Relaxed structures from a DFT study of an O vacancy near the interface of orthorhombic Hf0.5Zr0.5O2(100) on amorphous Al2O3

They can include metastable forms and reference structures, such as a clean host or a free molecule. Learned potentials proposed many of the starting structures, and made any amorphous part.

A reaction's end (Al54H2Hf25O180Zr25), relaxed in r2SCAN:
286
Lattice="11.3069 0 0 0.0483 11.343 0 0 0 24.4208" pbc="T T T"
O 6.184 1.592 0.091
O 7.098 3.962 0.063
O 3.614 8.184 0.113
O 7.524 8.682 0.104
O 4.475 10.776 0.092
O 1.382 3.401 0.168
O 4.68 4.478 0.216
O 8.614 6.114 0.155
O 10.072 10.079 0.383
O 8.94 2.167 0.473
O 11.117 6.444 0.515
O 1.792 10.984 0.533
Zr 6.406 11.099 0.942
Zr 1.897 1.642 1.144
Zr 4.131 6.386 1.053
Zr 8.856 4.254 1.151
Zr 11.087 8.315 1.231
Hf 1.066 5.062 1.422
Hf 9.857 0.616 1.549
Hf 5.527 3.042 1.46
Hf 7.536 7.211 1.5
Hf 3.236 9.734 1.459
O 3.774 1.817 1.802
O 8.154 10.942 1.961
O 10.642 4.024 2.064
O 1.533 8.596 2.067
O 5.918 6.158 2.22
O 9.428 7.92 2.417
O 0.397 1.135 2.501
O 2.784 5.636 2.531
O 5.072 10.213 2.47
O 7.295 3.411 2.566
O 6.053 1.214 2.699
O 3.849 7.996 2.725
O 1.618 3.393 2.788
O 8.359 5.67 2.791
O 10.553 10.277 2.863
O 0.358 6.401 3.098
O 7.074 8.538 3.093
O 2.627 10.939 3.125
O 9.374 1.765 3.208
O 4.859 3.932 3.219
Zr 4.334 0.645 3.724
Zr 8.781 9.659 3.706
Zr 11.131 2.891 3.79
Zr 2.099 7.432 3.79
Zr 6.574 5.13 3.866
Hf 7.54 1.849 4.076
Hf 3.055 4.086 4.119
Hf 9.866 6.372 4.075
Hf 5.306 8.661 4.083
Hf 0.786 10.9 4.103
O 3.154 2.021 4.629
O 0.921 8.86 4.647
O 7.701 11.121 4.62
O 9.986 4.342 4.66
O 5.413 6.615 4.689
O 0.128 1.281 5.137
O 2.389 5.827 5.134
O 9.195 8.099 5.093
O 4.666 10.395 5.125
O 6.916 3.534 5.193
O 5.784 1.306 5.366
O 1.293 3.555 5.417
O 8.072 5.833 5.376
O 3.53 8.136 5.377
O 10.348 10.375 5.441
O 8.826 2.028 5.825
O 4.325 4.29 5.846
O 11.106 6.569 5.818
O 6.609 8.855 5.778
O 2.064 11.083 5.844
Zr 1.94 1.79 6.423
Zr 8.72 4.09 6.419
Zr 4.202 6.369 6.406
Zr 10.986 8.638 6.408
Zr 6.492 10.905 6.385
Hf 9.962 0.623 6.733
Hf 0.939 5.147 6.733
Hf 7.746 7.431 6.704
Hf 3.238 9.706 6.748
Hf 5.476 2.875 6.751
O 6.061 6.27 7.247
O 3.778 1.705 7.304
O 10.561 3.983 7.302
O 1.508 8.601 7.307
O 8.301 10.824 7.304
O 0.44 1.106 7.749
O 2.709 5.653 7.722
O 7.242 3.414 7.775
O 9.503 7.958 7.777
O 5.033 10.196 7.804
O 6.153 1.139 8.024
O 8.438 5.683 7.996
O 3.86 7.946 7.983
O 1.589 3.388 8.063
O 10.62 10.207 8.055
O 7.136 8.533 8.4
O 9.378 1.772 8.481
O 4.884 3.978 8.493
O 0.347 6.303 8.466
O 2.68 10.793 8.527
Zr 6.604 5.191 9.025
Zr 2.096 7.381 9.011
Zr 4.42 0.567 9.079
Zr 11.069 2.888 9.057
Zr 8.805 9.717 9.084
Hf 0.81 10.817 9.301
Hf 7.565 1.872 9.433
Hf 3.087 4.005 9.363
Hf 9.839 6.449 9.371
Hf 5.343 8.582 9.377
O 5.298 6.521 9.824
O 3.19 1.964 9.921
O 0.904 8.801 9.936
O 10.084 4.443 10.008
O 7.734 11.176 10.011
O 0.187 1.21 10.308
O 2.409 5.723 10.252
O 7.019 3.632 10.353
O 9.283 8.172 10.47
O 4.735 10.328 10.543
O 8.027 5.976 10.559
O 5.744 1.39 10.673
O 1.298 3.476 10.719
O 3.479 8.06 10.683
O 10.363 10.458 10.686
O 6.742 8.809 10.857
O 8.949 2.14 11.097
O 4.331 4.214 11.247
O 11.082 6.66 11.224
O 2.06 10.905 11.223
Zr 1.912 1.563 11.512
Zr 8.605 4.247 11.644
Zr 4.054 6.253 11.645
Zr 11.048 8.755 11.653
Zr 6.644 10.669 11.807
Hf 0.771 5.064 11.86
Hf 10.077 0.798 12.056
Hf 7.809 7.5 12.089
Hf 3.386 9.55 12.12
Hf 5.343 2.677 12.214
O 5.865 6.876 12.358
O 10.448 4.157 12.656
O 2.282 5.974 12.729
O 8.58 11.02 12.685
O 3.424 1.935 12.772
O 1.451 8.595 12.845
O 0.449 1.677 12.946
H 7.425 9.222 12.931
O 7.102 3.366 12.951
O 8.315 5.725 13.113
O 6.078 0.837 13.199
O 5.177 9.712 13.208
O 9.561 8.2 13.264
O 10.967 10.377 13.324
O 3.767 7.68 13.491
O 9.474 2.042 13.895
O 1.363 3.91 13.901
O 2.883 10.463 13.913
Al 10.99 3.03 13.954
Al 5.54 7.652 13.959
H 7.308 7.673 14.048
Al 9.259 9.931 13.989
O 4.392 3.771 14.127
Al 2.069 7.17 14.09
Al 2.867 2.901 14.161
Al 1.221 9.931 14.26
Al 7.958 2.776 14.351
O 0.285 6.424 14.536
Al 6.514 0.293 14.811
Al 7.648 5.805 14.758
O 5.853 5.997 14.819
Al 10.159 7.422 14.836
Al 4.282 9.945 14.972
Al 4.42 5.091 15.239
O 7.972 10.528 15.175
O 1.622 8.442 15.34
O 8.093 4.187 15.414
Al 0.97 4.986 15.43
O 2.737 5.798 15.369
O 7.082 1.787 15.457
O 5.39 8.526 15.487
O 10.17 9.097 15.525
O 2.353 2.182 15.582
O 10.813 3.902 15.601
O 0.846 11.01 15.695
O 8.897 6.64 15.777
O 5.182 11.279 15.795
Al 1.704 0.959 16.528
O 3.327 9.912 16.507
Al 9.369 4.017 16.656
Al 11.141 9.998 16.701
Al 8.325 10.276 16.912
O 4.426 4.842 16.991
Al 6.166 8.15 17.028
Al 2.293 8.638 16.982
Al 7.365 1.962 17.162
O 9.111 2.342 17.258
O 1.178 5.215 17.26
O 6.66 6.453 17.429
O 7.894 8.64 17.357
Al 2.927 5.636 17.532
O 9.89 10.924 17.492
Al 4.405 10.993 17.474
O 7.371 0.258 17.71
Al 8.578 6.891 17.707
O 2.833 0.619 17.846
O 0.523 1.429 17.773
O 6.483 3.213 17.841
O 3.134 7.357 17.799
Al 5.956 4.841 17.898
O 0.83 9.185 17.895
O 5.365 9.4 17.948
O 9.014 5.088 18.009
Al 10.159 1.246 18.184
O 10.366 7.168 18.264
Al 0.222 5.845 18.619
O 5.118 0.331 18.957
Al 1.694 1.079 19.185
O 3.13 5.334 19.344
Al 0.088 8.328 19.343
Al 6.931 0.084 19.434
O 1.236 6.973 19.52
Al 5.014 9.191 19.628
O 5.893 4.923 19.665
O 7.999 6.816 19.716
O 10.191 2.088 19.773
O 1.692 2.828 19.776
O 10.86 4.717 19.796
Al 3.077 7.224 19.798
O 5.009 7.457 19.887
O 3.242 9.184 19.859
Al 9.053 5.123 19.973
O 0.562 11.197 20.003
O 8.752 0.143 20.071
O 9.86 8.904 20.148
O 6.805 1.621 20.338
O 4.467 2.832 20.338
O 8.133 3.684 20.323
Al 3.064 3.868 20.276
Al 6.33 6.442 20.343
O 6.414 10.018 20.349
Al 4.505 1.075 20.425
Al 0.085 3.175 20.416
O 2.822 0.527 20.495
Al 6.288 3.372 20.489
Al 8.592 1.948 20.641
Al 10.262 10.603 20.666
Al 2.08 10.24 20.755
O 0.854 8.933 20.99
Al 8.92 7.706 21.147
O 9.32 5.994 21.571
O 3.052 7.164 21.821
O 5.03 0.302 21.966
O 2.518 4.29 21.959
O 7.748 8.717 22.035
O 0.209 2.745 22.127
O 6.436 6.246 22.081
Al 6.344 10.298 22.101
O 6.242 3.51 22.295
O 8.736 2.049 22.404
O 0.467 6.352 22.447
Al 0.279 8.113 22.422
O 2.794 10.104 22.427
O 10.311 10.572 22.418
O 5.305 8.897 22.553
Al 2.127 5.9 22.654
Al 3.603 8.559 22.808
Al 1.785 2.974 22.924
O 9.87 7.99 22.905
Al 3.661 0.152 23.094
Al 6.595 7.777 23.11
Al 10.057 5.996 23.297
O 2.725 1.593 23.389
Al 7.305 2.482 23.42
Al 10.176 2.462 23.42
Al 6.047 4.974 23.408
Al 8.849 9.587 23.412
O 7.441 10.877 23.392
O 10.025 4.217 23.774
O 0.817 8.936 23.844
Al 0.248 10.68 23.83
O 11.132 1.102 24.247
O 5.907 6.685 24.328
O 2.404 5.838 24.385

A reaction's end (Al54Hf25O180Zr25), relaxed in r2SCAN:
284
Lattice="11.3069 0 0 0.0483 11.343 0 0 0 24.4208" pbc="T T T"
O 7.112 3.959 0.035
O 6.197 1.592 0.083
O 3.615 8.183 0.109
O 7.514 8.7 0.116
O 4.485 10.774 0.091
O 1.388 3.406 0.16
O 4.693 4.479 0.219
O 8.621 6.12 0.154
O 10.078 10.083 0.377
O 8.985 2.173 0.494
O 11.129 6.451 0.512
O 1.812 10.984 0.521
Zr 6.425 11.093 0.936
Zr 1.912 1.647 1.134
Zr 8.866 4.251 1.143
Zr 4.141 6.386 1.051
Zr 11.101 8.322 1.226
Hf 1.076 5.066 1.415
Hf 9.875 0.617 1.545
Hf 5.542 3.039 1.456
Hf 7.549 7.213 1.501
Hf 3.252 9.732 1.46
O 3.789 1.818 1.796
O 8.17 10.946 1.962
O 10.654 4.034 2.066
O 1.55 8.592 2.062
O 5.932 6.161 2.224
O 9.444 7.919 2.413
O 0.416 1.134 2.493
O 2.799 5.635 2.524
O 5.093 10.209 2.466
O 7.312 3.408 2.556
O 6.068 1.213 2.698
O 3.869 7.996 2.729
O 1.635 3.393 2.781
O 8.373 5.669 2.792
O 10.579 10.268 2.856
O 0.378 6.399 3.099
O 7.097 8.536 3.106
O 2.647 10.935 3.122
O 9.395 1.758 3.216
O 4.878 3.932 3.217
Zr 4.354 0.639 3.723
Zr 8.807 9.657 3.708
Zr 11.15 2.889 3.782
Zr 2.118 7.427 3.789
Zr 6.594 5.127 3.865
Hf 7.56 1.841 4.074
Hf 3.074 4.082 4.114
Hf 9.885 6.367 4.073
Hf 5.33 8.654 4.088
Hf 0.807 10.896 4.098
O 3.174 2.017 4.623
O 0.946 8.858 4.645
O 7.717 11.115 4.622
O 10.004 4.335 4.659
O 5.442 6.612 4.695
O 0.15 1.276 5.133
O 2.416 5.822 5.132
O 9.22 8.094 5.09
O 4.69 10.39 5.124
O 6.941 3.529 5.191
O 5.804 1.303 5.372
O 1.313 3.549 5.411
O 8.097 5.831 5.381
O 3.557 8.127 5.383
O 10.367 10.37 5.433
O 8.844 2.018 5.832
O 4.348 4.285 5.844
O 11.131 6.56 5.816
O 6.627 8.848 5.805
O 2.089 11.077 5.839
Zr 1.956 1.785 6.413
Zr 8.753 4.083 6.419
Zr 4.232 6.363 6.413
Zr 11.012 8.63 6.406
Zr 6.513 10.903 6.394
Hf 9.985 0.613 6.728
Hf 0.97 5.142 6.731
Hf 7.771 7.42 6.714
Hf 3.265 9.696 6.746
Hf 5.502 2.873 6.751
O 3.794 1.705 7.299
O 10.591 3.978 7.305
O 6.088 6.251 7.252
O 1.544 8.576 7.298
O 8.324 10.814 7.309
O 0.461 1.105 7.745
O 2.74 5.655 7.724
O 7.27 3.407 7.778
O 9.53 7.946 7.765
O 5.057 10.197 7.806
O 6.157 1.15 8.04
O 8.461 5.669 7.993
O 3.91 7.952 8.007
O 10.659 10.198 8.038
O 1.62 3.385 8.064
O 9.408 1.76 8.491
O 4.902 3.973 8.496
O 0.385 6.285 8.462
O 7.17 8.504 8.455
O 2.692 10.801 8.507
Zr 6.631 5.16 9.024
Zr 2.131 7.384 9.021
Zr 4.398 0.581 9.057
Zr 11.116 2.86 9.067
Zr 8.851 9.712 9.089
Hf 0.83 10.818 9.307
Hf 7.613 1.858 9.429
Hf 3.103 4.011 9.377
Hf 9.891 6.389 9.357
Hf 5.393 8.58 9.407
O 5.375 6.538 9.834
O 3.199 1.97 9.944
O 0.936 8.809 9.928
O 10.066 4.364 10.001
O 7.719 11.179 9.971
O 0.201 1.186 10.321
O 2.447 5.733 10.262
O 7.005 3.585 10.379
O 9.315 8.111 10.417
O 4.752 10.328 10.521
O 8.065 5.888 10.551
O 10.3 10.437 10.64
O 5.743 1.35 10.718
O 1.311 3.481 10.739
O 3.533 8.064 10.675
O 6.809 8.901 10.999
O 8.896 2.022 11.178
O 4.366 4.24 11.23
O 11.12 6.605 11.203
O 2.126 10.915 11.197
Zr 1.887 1.553 11.55
Zr 8.631 4.172 11.67
Zr 4.115 6.281 11.657
Zr 11.065 8.758 11.661
Zr 6.534 10.868 11.71
Hf 0.811 5.057 11.913
Hf 7.891 7.431 11.963
Hf 3.404 9.543 12.119
Hf 10.014 0.609 12.199
Hf 5.349 2.747 12.214
O 5.938 6.859 12.341
O 10.454 4.123 12.673
O 2.365 5.939 12.75
O 8.442 10.693 12.727
O 3.435 1.988 12.773
O 1.526 8.536 12.793
O 0.397 1.641 12.957
O 7.105 3.404 12.989
O 8.324 5.739 13.121
O 9.619 8.094 13.145
O 11.152 10.361 13.098
O 6.105 0.932 13.217
O 5.233 9.796 13.197
O 3.849 7.72 13.454
O 9.431 1.971 13.926
O 1.37 3.89 13.915
Al 5.709 7.853 13.871
O 2.887 10.454 13.903
Al 10.972 2.981 13.963
O 4.418 3.838 14.127
Al 2.125 7.18 14.057
Al 8.519 9.434 14.063
Al 2.904 2.926 14.192
Al 1.214 9.929 14.196
Al 7.923 2.73 14.378
O 0.303 6.386 14.469
Al 6.38 0.347 14.848
Al 7.689 5.739 14.767
O 5.948 6.108 14.795
Al 10.175 7.379 14.758
Al 4.231 9.949 15.009
Al 4.482 5.21 15.195
O 1.578 8.438 15.293
O 7.724 10.527 15.269
O 8.102 4.142 15.434
Al 0.963 4.979 15.408
O 2.759 5.842 15.363
O 10.016 9.065 15.407
O 6.997 1.817 15.508
O 5.354 8.561 15.477
O 2.35 2.129 15.56
O 10.811 3.873 15.601
O 0.781 10.99 15.634
O 8.915 6.619 15.749
O 4.993 0.006 15.807
Al 1.649 0.925 16.505
O 3.26 9.912 16.524
Al 11.012 9.972 16.576
Al 9.379 3.985 16.677
O 4.451 4.9 16.946
Al 6.14 8.153 17.009
Al 2.206 8.642 16.955
Al 8.217 10.303 16.956
Al 7.323 1.989 17.204
O 1.167 5.238 17.227
O 9.073 2.328 17.291
O 6.653 6.46 17.432
O 7.87 8.634 17.354
O 9.816 10.914 17.435
Al 2.925 5.667 17.474
Al 4.336 11.002 17.491
O 0.464 1.409 17.748
Al 8.562 6.888 17.688
O 7.297 0.292 17.75
O 2.777 0.625 17.847
O 3.093 7.387 17.773
O 0.715 9.183 17.81
O 6.438 3.22 17.923
Al 5.938 4.863 17.911
O 5.351 9.423 17.924
O 8.988 5.081 18
Al 10.11 1.201 18.213
O 10.335 7.157 18.26
Al 0.219 5.858 18.603
O 5.053 0.294 19.006
Al 1.638 1.093 19.168
O 3.106 5.351 19.297
Al 0.042 8.348 19.304
Al 6.891 0.103 19.464
O 1.215 7.01 19.492
Al 4.995 9.232 19.609
O 1.667 2.849 19.741
O 5.849 4.953 19.675
O 7.981 6.817 19.721
O 10.184 2.113 19.776
O 10.85 4.739 19.784
Al 3.057 7.25 19.76
O 3.216 9.213 19.834
O 4.988 7.491 19.868
O 8.76 0.172 20.022
Al 9.037 5.138 19.964
O 0.519 11.195 19.97
O 9.825 8.91 20.137
Al 3.044 3.886 20.24
O 4.439 2.837 20.314
O 8.111 3.702 20.314
Al 6.303 6.471 20.343
Al 4.435 1.084 20.443
O 6.796 1.63 20.36
Al 0.074 3.2 20.412
O 6.417 10.015 20.355
O 2.753 0.555 20.507
Al 6.262 3.381 20.452
Al 8.586 1.974 20.637
Al 2.051 10.25 20.744
Al 10.241 10.601 20.659
O 0.821 8.95 20.972
Al 8.904 7.705 21.145
O 9.312 5.996 21.571
O 3.035 7.178 21.803
O 2.509 4.298 21.934
O 5 0.303 21.963
O 7.74 8.715 22.044
O 0.207 2.756 22.12
O 6.415 6.263 22.079
Al 6.321 10.303 22.104
O 6.208 3.525 22.269
O 8.724 2.064 22.405
O 0.464 6.354 22.439
Al 0.274 8.114 22.407
O 2.78 10.105 22.416
O 10.291 10.579 22.411
Al 2.126 5.905 22.642
O 5.293 8.901 22.557
Al 3.589 8.559 22.802
Al 1.785 2.981 22.912
O 9.868 7.994 22.899
Al 3.642 0.144 23.108
Al 6.586 7.787 23.115
Al 10.057 6.001 23.292
O 2.73 1.604 23.385
Al 7.264 2.495 23.372
Al 10.176 2.465 23.421
Al 6.045 4.982 23.399
Al 8.847 9.59 23.406
O 7.434 10.881 23.38
O 10.034 4.223 23.771
O 0.818 8.939 23.828
Al 0.25 10.682 23.817
O 11.148 1.099 24.231
O 5.918 6.687 24.334
O 2.416 5.837 24.372
